Relaxed surfaces of ZnSi2 (P63/mmc)

Miller indices refer to the conventional cell with roughly a = 3.9 Å, c = 11.0 Å. A slab's termination, or an adsorbate's site, needn't be the most stable one. Unless it was free, the lattice is the bulk crystal's, which may come from another functional.

A (10-13) slab (20 Si and 10 Zn atoms), relaxed in r2SCAN+D4 with the first 12 atoms held:
30
Lattice="3.8118 0 0 1.9059 14.8047 0 0 0 25.916" pbc="T T F"
Zn 3.812 7.281 10.709
Si 3.812 11.089 11.176
Si 1.906 3.319 11.585
Si 3.812 2 11.878
Si 3.812 9.034 12.287
Zn 3.812 12.843 12.754
Zn 1.906 5.072 13.162
Si 1.906 8.881 13.629
Si 3.812 1.111 14.038
Si 3.812 14.596 14.331
Si 1.906 6.826 14.74
Zn 1.906 10.634 15.207
Si 3.812 7.433 8.123
Si 3.812 14.309 8.528
Zn 1.906 1.848 8.679
Zn 1.906 8.838 8.723
Si 1.906 13.069 8.804
Si 3.812 5.385 9.089
Si 1.906 4.086 9.363
Si 1.906 10.959 9.803
Zn 3.812 0.151 10.396
Zn 3.812 2.96 15.52
Si 3.812 6.956 16.113
Si 3.812 13.829 16.553
Si 1.906 12.53 16.827
Si 3.812 4.846 17.112
Zn 1.906 1.262 17.237
Zn 3.812 9.077 17.193
Si 1.906 3.606 17.388
Si 1.906 10.482 17.793

A (10-12) slab (20 Si and 10 Zn atoms), relaxed in r2SCAN+D4 with the first 12 atoms held:
30
Lattice="3.8118 0 0 0 12.8332 0 0 0 27.1502" pbc="T T F"
Si 1.906 6.27 11.014
Si 0 0.526 11.418
Zn 0 9.531 11.688
Zn 0 2.549 12.632
Si 0 11.554 12.901
Si 1.906 5.81 13.305
Si 0 4.571 13.845
Si 1.906 11.661 14.249
Zn 1.906 7.833 14.519
Zn 1.906 0.85 15.462
Si 1.906 9.856 15.732
Si 0 4.112 16.136
Zn 0 5.407 7.887
Si 0 3.091 7.986
Si 1.906 8.966 8.004
Si 0 7.704 8.104
Si 1.906 2.059 8.694
Zn 1.906 10.918 9.226
Zn 1.906 4.195 9.864
Si 1.906 0.231 10.112
Si 0 7.521 10.486
Si 1.906 2.861 16.665
Si 0 10.151 17.038
Zn 0 6.186 17.287
Zn 0 12.297 17.924
Si 0 8.322 18.457
Si 1.906 2.677 19.046
Si 0 1.415 19.146
Si 1.906 7.291 19.164
Zn 1.906 4.974 19.263

A (10-15) slab (48 Si and 24 Zn atoms), relaxed in r2SCAN+D4 with the first 32 atoms held:
72
Lattice="7.6237 0 0 1.9059 19.8378 0 0 0 24.9699" pbc="T T F"
Zn 3.812 14.345 10.501
Zn 7.624 14.345 10.501
Si 1.906 18.4 10.632
Si 5.718 18.4 10.632
Si 3.812 19.751 10.675
Si 7.624 19.751 10.675
Zn 3.812 3.969 10.806
Zn 7.624 3.969 10.806
Si 1.906 8.024 10.938
Si 5.718 8.024 10.938
Si 3.812 7.543 12.201
Si 7.624 7.543 12.201
Zn 1.906 11.599 12.332
Zn 5.718 11.599 12.332
Si 3.812 15.654 12.464
Si 7.624 15.654 12.464
Si 1.906 17.005 12.506
Si 5.718 17.005 12.506
Zn 1.906 1.222 12.638
Zn 5.718 1.222 12.638
Si 3.812 5.277 12.769
Si 7.624 5.277 12.769
Si 1.906 4.797 14.032
Si 5.718 4.797 14.032
Zn 3.812 8.852 14.164
Zn 7.624 8.852 14.164
Si 1.906 12.907 14.295
Si 5.718 12.907 14.295
Si 3.812 14.258 14.337
Si 7.624 14.258 14.337
Zn 1.906 18.313 14.469
Zn 5.718 18.313 14.469
Si 4.8 4.907 7.651
Zn 4.516 8.71 7.803
Zn 6.95 8.624 7.972
Si 7.153 4.908 8.121
Si 3.81 12.907 8.494
Si 7.61 12.915 8.494
Si 4.073 2.906 8.647
Si 1.902 14.18 8.56
Si 5.708 14.2 8.553
Si 7.807 2.769 8.67
Zn 5.473 6.676 9.039
Si 3.78 10.633 9.049
Si 7.616 10.658 9.091
Zn 0.878 6.578 9.272
Zn 1.88 16.436 9.319
Zn 5.721 16.455 9.294
Si 5.891 1.866 9.513
Si 2.141 2.11 9.728
Si 1.895 10.289 10.381
Si 5.687 10.318 10.411
Si 1.936 2.503 14.559
Si 5.729 2.531 14.589
Si 5.483 10.71 15.241
Si 1.733 10.955 15.457
Zn 6.746 6.243 15.698
Zn 3.808 16.204 15.676
Zn 7.649 16.222 15.651
Si 3.843 2.187 15.921
Si 7.631 2.162 15.879
Zn 2.151 6.144 15.931
Si 3.55 9.914 16.323
Si 7.441 10.052 16.3
Si 3.822 18.458 16.417
Si 7.627 18.478 16.41
Si 1.919 19.743 16.476
Si 5.719 19.752 16.475
Si 8.095 7.913 16.849
Zn 0.674 4.196 16.998
Zn 3.108 4.11 17.167
Si 2.824 7.913 17.319

A (11-24) slab (28 Si and 14 Zn atoms), relaxed in r2SCAN+D4 with the first 18 atoms held:
42
Lattice="6.6023 0 0 0 13.3874 0 0 0 23.787" pbc="T T F"
Si 2.201 2.03 10.103
Si 4.402 8.723 10.103
Zn 1.1 5.699 10.327
Zn 5.502 12.393 10.327
Si 4.402 2.675 10.55
Si 2.201 9.368 10.55
Si 5.502 0.944 11.67
Si 1.1 7.638 11.67
Zn 4.402 4.614 11.894
Zn 2.201 11.307 11.894
Si 1.1 1.589 12.117
Si 5.502 8.283 12.117
Si 4.402 6.553 13.237
Si 2.201 13.246 13.237
Zn 1.1 3.528 13.46
Zn 5.502 10.222 13.46
Si 4.402 0.504 13.684
Si 2.201 7.198 13.684
Si 4.49 4.883 7.515
Si 2.112 11.577 7.515
Si 2.27 5.14 7.797
Si 4.332 11.834 7.797
Zn 5.125 0.694 7.854
Zn 1.478 7.387 7.854
Si 5.438 2.963 8.457
Si 1.164 9.656 8.457
Zn 2.138 0.051 8.872
Zn 4.464 6.744 8.872
Si 0.978 3.685 9.033
Si 5.624 10.379 9.033
Si 0.978 5.543 14.754
Si 5.624 12.236 14.754
Zn 4.464 2.483 14.915
Zn 2.138 9.177 14.915
Si 5.438 6.265 15.33
Si 1.164 12.959 15.33
Zn 1.478 1.84 15.933
Zn 5.125 8.534 15.933
Si 2.27 4.088 15.99
Si 4.332 10.781 15.99
Si 4.49 4.344 16.272
Si 2.112 11.038 16.272
